Relaxed structures from a DFT study of Sc on Al's site at the I1 stacking fault on (0001) in AlN (P63mc)

They can include metastable forms and reference structures, such as a clean host or a free molecule. Learned potentials proposed many of the starting structures, and made any amorphous part.

A guest at one site (Al131N132Sc), relaxed in r2SCAN:
264
Lattice="9.3213 -5.3817 0 0 10.7633 0 -1.5536 0.8969 27.4203" pbc="T T T"
N 4.661 -2.691 1.884
N 7.768 -2.691 1.885
N 0.001 0 1.884
N 3.108 0 1.883
N 6.215 0 1.884
N 1.554 2.69 1.884
N 4.661 2.69 1.884
N 7.768 2.691 1.885
N 0.001 5.381 1.885
N 3.108 5.381 1.885
N 6.215 5.381 1.885
N 1.554 8.072 1.884
Al 7.769 -4.485 2.475
Al 3.108 -1.794 2.475
Al 6.215 -1.794 2.475
Al 1.554 0.897 2.475
Al 4.661 0.897 2.475
Al 7.768 0.897 2.475
Al 0.001 3.587 2.475
Al 3.108 3.587 2.475
Al 6.215 3.587 2.476
Al 1.554 6.279 2.476
Al 4.661 6.279 2.475
Al 0.001 8.969 2.475
N 7.769 -4.485 4.372
N 3.108 -1.794 4.372
N 6.215 -1.794 4.372
N 1.554 0.897 4.372
N 4.661 0.897 4.372
N 7.768 0.897 4.373
N 0.001 3.587 4.372
N 3.108 3.587 4.372
N 6.214 3.587 4.373
N 1.554 6.279 4.373
N 4.661 6.278 4.373
N 0.001 8.97 4.372
Al 4.661 -2.691 4.963
Al 7.769 -2.691 4.963
Al 0.001 0 4.963
Al 3.108 0 4.963
Al 6.214 0 4.963
Al 1.554 2.69 4.963
Al 4.661 2.69 4.963
Al 7.769 2.691 4.963
Al 0.001 5.381 4.963
Al 3.108 5.381 4.963
Al 6.215 5.382 4.963
Al 1.554 8.073 4.963
N 4.661 -2.691 6.86
N 7.769 -2.692 6.861
N 0.001 0 6.861
N 3.107 0 6.861
N 6.214 0 6.86
N 1.554 2.69 6.861
N 4.66 2.69 6.861
N 7.769 2.691 6.86
N 0.001 5.381 6.86
N 3.108 5.381 6.86
N 6.215 5.382 6.86
N 1.554 8.073 6.861
Al 6.215 -1.794 7.45
Al 7.768 0.897 7.449
Al 6.214 3.587 7.449
Al 1.554 6.279 7.449
Al 4.661 6.278 7.449
Al 7.769 -4.485 7.452
Al 3.108 -1.793 7.452
Al 1.554 0.897 7.453
Al 4.66 0.896 7.452
Al 0.001 3.587 7.452
Al 3.107 3.587 7.452
Al 0.001 8.97 7.452
N 6.216 -1.795 9.345
N 7.768 0.897 9.345
N 6.214 3.587 9.345
N 1.554 6.28 9.345
N 4.661 6.278 9.345
N 7.77 -4.486 9.351
N 3.108 -1.793 9.351
N 1.554 0.897 9.35
N 4.66 0.896 9.351
N 0.002 3.587 9.351
N 3.106 3.587 9.351
N 0 8.971 9.351
Al 4.663 -2.691 9.937
Al 7.768 -2.691 9.939
Al 0.003 0.001 9.945
Al 3.105 0.001 9.945
Al 6.216 -0.002 9.937
Al 1.554 2.688 9.945
Al 4.661 2.691 9.939
Al 7.766 2.69 9.937
Al 0.001 5.383 9.937
Al 3.107 5.383 9.937
Al 6.214 5.38 9.937
Al 1.554 8.072 9.939
N 4.665 -2.692 11.832
N 7.768 -2.691 11.836
N 0.004 0.002 11.847
N 3.104 0.002 11.847
N 6.217 -0.003 11.832
N 1.554 2.687 11.847
N 4.661 2.69 11.836
N 7.764 2.69 11.832
N 0.002 5.385 11.832
N 3.106 5.385 11.832
N 6.212 5.379 11.832
N 1.554 8.073 11.836
Al 6.216 -1.795 12.43
Al 4.667 0.895 12.424
Al 7.768 0.897 12.426
Al -0.001 3.593 12.424
Al 3.109 3.593 12.424
Al 6.214 3.587 12.43
Al 1.554 6.28 12.43
Al 4.661 6.278 12.426
Al 7.762 6.277 12.424
Al -0.004 8.965 12.424
Al 3.112 8.965 12.424
Al 1.554 0.897 12.453
N 6.214 -1.794 14.341
N 4.675 0.893 14.328
N 7.768 0.897 14.334
N -0.003 3.602 14.328
N 3.111 3.602 14.328
N 6.215 3.588 14.341
N 1.554 6.278 14.341
N 4.661 6.278 14.334
N 7.754 6.274 14.328
N -0.01 8.959 14.328
N 3.118 8.959 14.328
N 1.554 0.897 14.398
Al 4.66 -0.897 14.944
Al 7.763 -0.891 14.946
Al -0.037 1.815 14.927
Al 3.144 1.815 14.927
Al 6.222 1.795 14.946
Al 1.554 4.484 14.944
Al 4.666 4.491 14.946
Al 7.769 4.485 14.944
Al -0.002 7.168 14.946
Al 3.11 7.168 14.946
Al 6.207 7.177 14.946
Al 1.554 9.823 14.927
N 4.652 -0.892 16.847
N 7.745 -0.876 16.845
N 6.244 1.803 16.845
N -0.138 1.873 16.799
N 3.246 1.873 16.799
N 1.554 4.475 16.847
N 4.683 4.505 16.845
N 7.776 4.489 16.847
N -0.007 7.145 16.845
N 3.114 7.145 16.845
N 6.185 7.184 16.845
N 1.554 9.706 16.799
Al 6.208 -1.79 17.439
Sc 1.554 0.897 17.381
Al 4.703 0.907 17.44
Al 7.768 0.897 17.447
Al -0.03 3.619 17.44
Al 3.138 3.619 17.44
Al 6.221 3.591 17.439
Al 1.554 6.271 17.439
Al 4.661 6.278 17.447
Al 7.726 6.289 17.44
Al -0.012 8.927 17.44
Al 3.119 8.927 17.44
N 7.764 -4.483 19.342
N 6.213 -1.793 19.341
N 4.665 0.899 19.342
N 7.768 0.897 19.347
N -0.004 3.59 19.342
N 3.111 3.59 19.342
N 6.216 3.589 19.341
N 1.554 6.276 19.341
N 4.661 6.278 19.347
N 0 8.965 19.342
N 3.108 8.965 19.342
N 1.554 0.897 19.451
Al 6.211 -3.586 19.939
Al 4.659 -0.896 19.935
Al 7.764 -0.896 19.939
Al 6.218 1.796 19.939
Al 1.554 4.483 19.935
Al 4.665 4.486 19.939
Al 7.77 4.485 19.935
Al 0.001 7.171 19.939
Al 3.107 7.171 19.939
Al -0.012 1.801 19.96
Al 3.12 1.801 19.96
Al 1.554 9.852 19.96
N 6.213 -3.587 21.837
N 4.66 -0.896 21.836
N 7.766 -0.896 21.837
N 6.216 1.795 21.837
N 1.554 4.483 21.836
N 4.663 4.485 21.837
N 7.769 4.485 21.836
N 0 7.173 21.837
N 3.107 7.173 21.837
N -0.011 1.8 21.853
N 3.118 1.8 21.853
N 1.554 9.853 21.853
Al 6.214 -1.794 22.429
Al 1.554 0.897 22.417
Al 4.666 0.896 22.435
Al 7.768 0.897 22.429
Al -0.002 3.592 22.435
Al 3.109 3.592 22.435
Al 6.216 3.588 22.429
Al 1.554 6.277 22.429
Al 4.661 6.278 22.429
Al 7.763 6.278 22.435
Al -0.002 8.965 22.435
Al 3.11 8.965 22.435
N 3.11 -1.796 24.331
N 6.215 -1.794 24.327
N 1.554 0.897 24.322
N 4.664 0.895 24.331
N 7.768 0.897 24.327
N 0 3.59 24.331
N 3.108 3.59 24.331
N 6.214 3.587 24.327
N 1.554 6.279 24.327
N 4.661 6.278 24.327
N 7.766 6.277 24.331
N -0.002 8.968 24.331
Al 6.214 -3.588 24.92
Al 1.554 -0.896 24.915
Al 4.662 -0.898 24.921
Al 7.768 -0.897 24.92
Al 0.001 1.793 24.915
Al 3.107 1.793 24.915
Al 6.216 1.794 24.92
Al 1.554 4.486 24.921
Al 4.662 4.485 24.92
Al 7.767 4.484 24.921
Al 0 7.174 24.92
Al 3.108 7.174 24.92
N 6.214 -3.588 26.817
N 1.554 -0.897 26.814
N 4.662 -0.897 26.818
N 7.768 -0.897 26.817
N 0.001 1.794 26.814
N 3.108 1.794 26.814
N 6.215 1.794 26.817
N 1.554 4.485 26.818
N 4.662 4.485 26.817
N 7.768 4.484 26.818
N 0.001 7.175 26.817
N 3.108 7.175 26.817
Al 3.107 -1.794 27.407
Al 6.215 -1.794 27.409
Al -1.553 0.897 27.407
Al 1.554 0.897 27.406
Al 4.661 0.897 27.407
Al 0 3.587 27.407
Al 3.108 3.587 27.407
Al 6.215 3.588 27.409
Al -1.553 6.278 27.408
Al 1.554 6.278 27.409
Al 4.661 6.278 27.408
Al 0.001 8.969 27.407

A guest at one site (Al131N132Sc), relaxed in r2SCAN:
264
Lattice="9.3213 -5.3817 0 0 10.7633 0 -1.5536 0.8969 27.4203" pbc="T T T"
Al 3.12 -0.007 0.012
Al 1.554 2.705 0.012
Al 9.309 5.375 0.012
N 4.663 -2.692 1.888
N 7.769 -2.691 1.887
N 3.118 -0.006 1.904
N 6.216 -0.001 1.888
N 1.554 2.704 1.904
N 4.66 2.69 1.887
N 7.766 2.69 1.888
N 0 5.384 1.888
N 3.107 5.384 1.888
N 6.213 5.381 1.888
N 1.554 8.074 1.887
N -0.011 10.757 1.904
Al 6.215 -1.794 2.481
Al 1.554 0.897 2.469
Al 4.665 0.898 2.486
Al 7.768 0.897 2.481
Al -0.003 3.592 2.486
Al 3.11 3.592 2.486
Al 6.213 3.587 2.481
Al 1.554 6.28 2.481
Al 4.661 6.279 2.481
Al 7.763 6.279 2.486
Al -0.002 8.966 2.486
Al 3.109 8.966 2.486
N 7.765 -4.483 4.382
N 6.214 -1.794 4.378
N 1.554 0.897 4.373
N 4.663 0.899 4.382
N 7.768 0.897 4.378
N -0.002 3.589 4.382
N 3.11 3.589 4.382
N 6.215 3.588 4.378
N 1.554 6.279 4.378
N 4.661 6.279 4.378
N 0 8.967 4.382
N 3.107 8.967 4.382
Al 4.661 -2.691 4.971
Al 7.767 -2.69 4.972
Al 0.001 0.001 4.966
Al 3.106 0.001 4.967
Al 6.215 0 4.971
Al 1.554 2.69 4.966
Al 4.662 2.692 4.972
Al 7.767 2.69 4.971
Al 0 5.383 4.971
Al 3.107 5.383 4.971
Al 6.213 5.382 4.971
Al 1.554 8.071 4.972
N 4.661 -2.691 6.868
N 7.767 -2.69 6.869
N 0 0 6.865
N 3.107 0 6.865
N 6.215 0 6.868
N 1.554 2.691 6.865
N 4.661 2.691 6.869
N 7.767 2.691 6.868
N 0 5.383 6.868
N 3.107 5.383 6.868
N 6.214 5.381 6.868
N 1.554 8.072 6.869
Al 7.768 -4.485 7.458
Al 3.107 -1.793 7.458
Al 6.214 -1.794 7.46
Al 1.554 0.897 7.457
Al 4.66 0.897 7.458
Al 7.768 0.897 7.459
Al 0.001 3.588 7.458
Al 3.107 3.588 7.458
Al 6.214 3.588 7.46
Al 1.554 6.279 7.46
Al 4.661 6.279 7.459
Al 0 8.97 7.458
N 7.768 -4.485 9.355
N 3.107 -1.794 9.355
N 6.214 -1.794 9.356
N 1.554 0.897 9.354
N 4.661 0.897 9.355
N 7.768 0.897 9.356
N 0 3.588 9.355
N 3.107 3.588 9.355
N 6.214 3.588 9.356
N 1.554 6.279 9.356
N 4.661 6.279 9.356
N 0 8.97 9.355
Al 4.661 -2.69 9.947
Al 7.768 -2.691 9.946
Al 0 0 9.946
Al 3.107 0 9.946
Al 6.214 0 9.947
Al 1.554 2.691 9.946
Al 4.66 2.691 9.946
Al 7.768 2.691 9.947
Al 0 5.381 9.947
Al 3.107 5.382 9.947
Al 6.215 5.382 9.947
Al 1.553 8.073 9.946
N 4.661 -2.69 11.844
N 7.768 -2.691 11.844
N 0 0 11.844
N 3.107 0 11.844
N 6.214 0 11.844
N 1.554 2.691 11.844
N 4.661 2.691 11.844
N 7.768 2.691 11.844
N 0 5.381 11.844
N 3.108 5.382 11.844
N 6.215 5.382 11.844
N 1.553 8.073 11.844
Al 7.768 -4.484 12.436
Al 3.107 -1.793 12.435
Al 6.215 -1.794 12.435
Al 1.553 0.897 12.436
Al 4.66 0.897 12.435
Al 7.768 0.897 12.435
Al 0 3.588 12.436
Al 3.107 3.588 12.436
Al 6.215 3.588 12.435
Al 1.554 6.278 12.435
Al 4.661 6.279 12.435
Al 0 8.97 12.436
N 7.769 -4.484 14.346
N 3.106 -1.793 14.345
N 6.215 -1.794 14.346
N 1.553 0.898 14.346
N 4.66 0.898 14.345
N 7.768 0.896 14.345
N 0 3.587 14.346
N 3.106 3.588 14.346
N 6.215 3.588 14.345
N 1.554 6.278 14.345
N 4.661 6.279 14.345
N 0 8.97 14.346
Al 6.215 -3.588 14.95
Al 1.554 -0.896 14.95
Al 4.661 -0.897 14.946
Al 7.769 -0.897 14.95
Al 3.106 1.794 14.95
Al 6.214 1.794 14.947
Al 1.553 4.484 14.95
Al 4.661 4.485 14.946
Al 7.768 4.486 14.95
Al 0 7.176 14.946
Al 3.107 7.176 14.947
Al 0 1.794 14.951
N 6.216 -3.589 16.847
N 1.554 -0.895 16.847
N 4.661 -0.897 16.841
N 7.77 -0.898 16.847
N 0 1.794 16.849
N 3.105 1.793 16.847
N 6.214 1.794 16.842
N 1.552 4.484 16.847
N 4.66 4.485 16.841
N 7.768 4.487 16.847
N 0 7.176 16.841
N 3.107 7.176 16.842
Al 7.77 -4.483 17.443
Al 3.109 -1.794 17.433
Al 6.213 -1.793 17.433
Al 1.552 0.898 17.443
Al 4.662 0.896 17.433
Al 7.768 0.898 17.433
Al 0 3.586 17.443
Al 3.108 3.589 17.433
Al 6.213 3.588 17.433
Al 1.553 6.28 17.433
Al 4.66 6.278 17.433
Al 0 8.969 17.433
N 7.771 -4.483 19.347
N 3.11 -1.794 19.329
N 6.212 -1.792 19.328
N 1.551 0.899 19.347
N 4.663 0.895 19.329
N 7.768 0.9 19.329
N 0 3.585 19.347
N 3.11 3.589 19.328
N 6.212 3.587 19.329
N 1.553 6.281 19.329
N 4.659 6.277 19.329
N 0 8.967 19.328
Al 6.207 -3.584 19.919
Al 4.66 -0.896 19.925
Al 7.762 -0.892 19.919
Al 3.114 1.797 19.919
Al 6.214 1.794 19.922
Al 1.56 4.489 19.919
Al 4.661 4.485 19.925
Al 7.767 4.477 19.919
Al 0 7.175 19.925
Al 3.107 7.176 19.922
Al 1.554 9.859 19.919
Al 0 1.794 19.952
N 4.66 -0.896 21.824
N 7.755 -0.886 21.811
N 3.122 1.8 21.811
N 6.214 1.794 21.817
N 1.566 4.495 21.811
N 4.662 4.486 21.824
N 7.765 4.469 21.811
N 0 7.175 21.824
N 3.107 7.176 21.817
N 6.199 7.181 21.811
N 1.556 9.851 21.811
N 0 1.794 21.88
Al 6.214 -1.793 22.416
Al 1.591 0.876 22.396
Al 4.668 0.896 22.417
Al 7.765 0.904 22.417
Al 0 3.631 22.396
Al 3.108 3.588 22.416
Al 6.21 3.582 22.417
Al 1.557 6.286 22.417
Al 4.653 6.278 22.417
Al 7.731 6.257 22.396
Al 0 8.969 22.416
Al 3.112 8.964 22.417
N 6.222 -1.798 24.319
N 1.692 0.817 24.269
N 4.69 0.888 24.317
N 7.761 0.927 24.317
N 3.099 3.583 24.319
N 6.192 3.567 24.317
N 0 3.748 24.269
N 7.629 6.199 24.269
N 1.56 6.309 24.317
N 4.631 6.27 24.317
N 3.13 8.949 24.317
N 0 8.979 24.319
Al 4.667 -0.9 24.911
Al 7.756 -0.855 24.911
Sc 0 1.794 24.851
Al 3.149 1.784 24.911
Al 6.214 1.794 24.919
Al 1.565 4.527 24.911
Al 4.654 4.481 24.911
Al 7.738 4.454 24.911
Al 0 7.183 24.911
Al 3.107 7.176 24.919
Al 6.172 7.165 24.911
Al 1.584 9.836 24.911
N 1.557 -0.899 26.814
N 4.663 -0.898 26.813
N 7.768 -0.892 26.814
N 3.111 1.792 26.814
N 6.214 1.794 26.819
N 1.554 4.489 26.814
N 4.659 4.484 26.813
N 7.764 4.483 26.814
N 0 7.178 26.813
N 3.107 7.176 26.819
N 6.21 7.174 26.814
N 0 1.794 26.922
Al 3.111 -1.795 27.411
Al 6.216 -1.795 27.407
Al 4.664 0.895 27.411
Al 3.106 3.587 27.407
Al 6.211 3.587 27.411
Al -1.553 6.283 27.411
Al 1.553 6.283 27.411
Al 4.658 6.276 27.411
Al 0 8.972 27.407

A guest at one site (Al131N132Sc), relaxed in r2SCAN:
264
Lattice="9.3213 -5.3817 0 0 10.7633 0 -1.5536 0.8969 27.4203" pbc="T T T"
N 4.659 -2.69 1.883
N 7.764 -2.688 1.884
N 3.112 0.002 1.884
N 6.215 0 1.889
N 1.558 2.693 1.884
N 4.663 2.692 1.883
N 7.768 2.686 1.884
N 0.001 5.38 1.883
N 3.108 5.382 1.889
N 6.211 5.384 1.884
N 1.554 8.068 1.884
N 0.001 0 1.992
Al 7.756 -4.477 2.502
Al 3.106 -1.793 2.477
Al 6.211 -1.792 2.481
Al 1.566 0.904 2.502
Al 4.664 0.899 2.481
Al 7.769 0.893 2.481
Al 0.001 3.586 2.477
Al 3.111 3.589 2.481
Al 6.216 3.589 2.477
Al 1.554 6.275 2.481
Al 4.658 6.281 2.481
Al 0.001 8.955 2.502
N 7.757 -4.478 4.395
N 3.106 -1.793 4.377
N 6.213 -1.793 4.379
N 1.565 0.903 4.395
N 4.663 0.898 4.379
N 7.768 0.895 4.379
N 0.001 3.586 4.377
N 3.11 3.589 4.379
N 6.216 3.589 4.377
N 1.554 6.277 4.379
N 4.659 6.28 4.379
N 0.001 8.957 4.395
Al 4.66 -2.69 4.971
Al 7.766 -2.687 4.977
Al 0.001 0 4.959
Al 3.112 0 4.977
Al 6.215 0 4.971
Al 1.556 2.695 4.977
Al 4.662 2.692 4.971
Al 7.766 2.687 4.977
Al 0.001 5.381 4.971
Al 3.108 5.382 4.971
Al 6.21 5.381 4.977
Al 1.557 8.069 4.977
N 4.661 -2.691 6.869
N 7.768 -2.688 6.873
N 0.001 0 6.864
N 3.11 -0.001 6.873
N 6.215 0 6.869
N 1.554 2.694 6.873
N 4.661 2.691 6.869
N 7.766 2.69 6.873
N 0.001 5.382 6.869
N 3.108 5.382 6.869
N 6.212 5.38 6.873
N 1.557 8.071 6.873
Al 7.769 -4.485 7.457
Al 3.109 -1.794 7.463
Al 6.214 -1.793 7.462
Al 1.553 0.897 7.457
Al 4.662 0.897 7.462
Al 7.768 0.896 7.462
Al 0.001 3.589 7.463
Al 3.108 3.588 7.462
Al 6.214 3.587 7.463
Al 1.554 6.278 7.462
Al 4.66 6.279 7.462
Al 0.001 8.97 7.457
N 7.768 -4.485 9.356
N 3.108 -1.794 9.36
N 6.214 -1.794 9.359
N 1.554 0.897 9.356
N 4.662 0.897 9.359
N 7.768 0.896 9.359
N 0.001 3.588 9.36
N 3.108 3.588 9.359
N 6.214 3.588 9.36
N 1.554 6.278 9.359
N 4.661 6.279 9.359
N 0.001 8.97 9.356
Al 7.768 -2.691 9.949
Al 0.001 0 9.947
Al 3.107 0 9.949
Al 1.554 2.691 9.949
Al 7.769 2.691 9.949
Al 6.215 5.382 9.949
Al 1.554 8.073 9.949
Al 4.661 -2.691 9.951
Al 6.215 0 9.95
Al 4.661 2.691 9.951
Al 0.001 5.382 9.951
Al 3.108 5.382 9.95
N 4.661 -2.691 11.848
N 7.768 -2.691 11.846
N 0 0 11.846
N 3.107 0 11.846
N 6.215 0 11.848
N 1.554 2.691 11.846
N 4.661 2.691 11.848
N 7.769 2.691 11.846
N 0.001 5.382 11.848
N 3.108 5.382 11.848
N 6.215 5.382 11.846
N 1.554 8.073 11.846
Al 7.768 -4.485 12.438
Al 3.107 -1.794 12.438
Al 6.215 -1.794 12.438
Al 1.554 0.897 12.438
Al 4.661 0.897 12.438
Al 7.768 0.897 12.438
Al 0 3.588 12.438
Al 3.108 3.588 12.438
Al 6.215 3.588 12.438
Al 1.554 6.279 12.438
Al 4.662 6.279 12.438
Al 0 8.97 12.438
N 7.768 -4.485 14.348
N 3.107 -1.794 14.348
N 6.215 -1.794 14.348
N 1.554 0.897 14.348
N 4.661 0.897 14.348
N 7.768 0.897 14.349
N 0 3.588 14.348
N 3.108 3.588 14.349
N 6.215 3.588 14.348
N 1.554 6.279 14.348
N 4.662 6.279 14.348
N 0 8.97 14.348
Al 6.215 -3.588 14.951
Al 1.554 -0.897 14.951
Al 4.662 -0.897 14.951
Al 7.768 -0.897 14.951
Al 0 1.794 14.951
Al 3.107 1.794 14.951
Al 6.215 1.795 14.951
Al 1.554 4.485 14.951
Al 4.662 4.485 14.951
Al 7.768 4.485 14.951
Al 0.001 7.176 14.951
Al 3.108 7.175 14.951
N 6.216 -3.588 16.848
N 1.553 -0.896 16.848
N 4.662 -0.897 16.847
N 7.768 -0.898 16.848
N 0 1.794 16.848
N 3.107 1.793 16.847
N 6.215 1.795 16.847
N 1.553 4.484 16.847
N 4.662 4.485 16.848
N 7.768 4.486 16.848
N 0.001 7.177 16.847
N 3.108 7.175 16.847
Al 7.768 -4.485 17.441
Al 3.108 -1.794 17.436
Al 6.215 -1.795 17.439
Al 1.553 0.898 17.439
Al 4.661 0.897 17.436
Al 7.768 0.897 17.436
Al 0.001 3.587 17.439
Al 3.108 3.588 17.436
Al 6.216 3.588 17.439
Al 1.554 6.279 17.436
Al 4.662 6.279 17.439
Al 0 8.97 17.439
N 7.768 -4.485 19.34
N 3.107 -1.794 19.332
N 6.215 -1.796 19.338
N 1.552 0.898 19.338
N 4.661 0.897 19.333
N 7.768 0.897 19.332
N 0.001 3.586 19.338
N 3.108 3.588 19.332
N 6.217 3.589 19.338
N 1.554 6.279 19.333
N 4.663 6.28 19.338
N -0.001 8.97 19.338
Al 6.217 -3.589 19.934
Al 1.555 -0.897 19.924
Al 4.66 -0.897 19.924
Al 7.768 -0.896 19.924
Al -0.001 1.793 19.934
Al 3.109 1.795 19.924
Al 6.215 1.793 19.924
Al 1.556 4.485 19.924
Al 4.66 4.484 19.924
Al 7.768 4.487 19.934
Al 0 7.174 19.924
Al 3.107 7.177 19.924
N 6.218 -3.589 21.837
N 1.557 -0.898 21.819
N 4.659 -0.896 21.819
N 7.768 -0.894 21.819
N -0.002 1.792 21.837
N 3.109 1.796 21.819
N 6.215 1.792 21.819
N 1.557 4.485 21.819
N 4.659 4.483 21.819
N 7.768 4.488 21.837
N 0 7.173 21.819
N 3.106 7.177 21.819
Al 7.768 -4.485 22.442
Al 3.108 -1.794 22.416
Al 6.214 -1.786 22.41
Al 1.561 0.894 22.41
Al 4.661 0.897 22.413
Al 7.768 0.898 22.416
Al 0.001 3.595 22.41
Al 3.107 3.587 22.416
Al 6.209 3.583 22.41
Al 1.554 6.279 22.413
Al 4.654 6.276 22.41
Al 0.007 8.965 22.41
N 3.109 -1.794 24.315
N 6.212 -1.778 24.302
N 1.569 0.891 24.302
N 4.661 0.897 24.308
N 7.768 0.898 24.315
N 0.003 3.604 24.302
N 3.107 3.587 24.315
N 6.202 3.578 24.302
N 1.554 6.279 24.308
N 4.646 6.273 24.302
N 0.013 8.959 24.302
N 7.768 -4.485 24.371
Al 6.178 -3.566 24.886
Al 1.554 -0.897 24.906
Al 4.656 -0.891 24.908
Al 7.768 -0.896 24.906
Al 0.038 1.815 24.886
Al 3.115 1.795 24.908
Al 6.212 1.787 24.908
Al 7.768 4.442 24.886
Al 1.559 4.491 24.908
Al 4.661 4.485 24.906
Al 0.004 7.168 24.908
Al 3.1 7.177 24.908
N 6.076 -3.508 26.759
N 1.546 -0.892 26.81
N 4.639 -0.876 26.807
N 7.768 -0.906 26.81
N 3.137 1.803 26.807
N 6.208 1.764 26.807
N 0.139 1.874 26.759
N 7.768 4.325 26.759
N 1.577 4.506 26.807
N 4.669 4.489 26.81
N 0.007 7.146 26.807
N 3.078 7.185 26.807
Sc 7.768 -4.485 27.341
Al 3.101 -1.79 27.402
Al 6.185 -1.763 27.402
Al 1.596 0.908 27.402
Al 4.661 0.897 27.41
Al 6.203 3.546 27.402
Al 0.031 3.619 27.402
Al 3.114 3.592 27.402
Al -1.553 6.271 27.402
Al 1.554 6.279 27.41
Al 4.619 6.289 27.402
Al 0.012 8.928 27.402
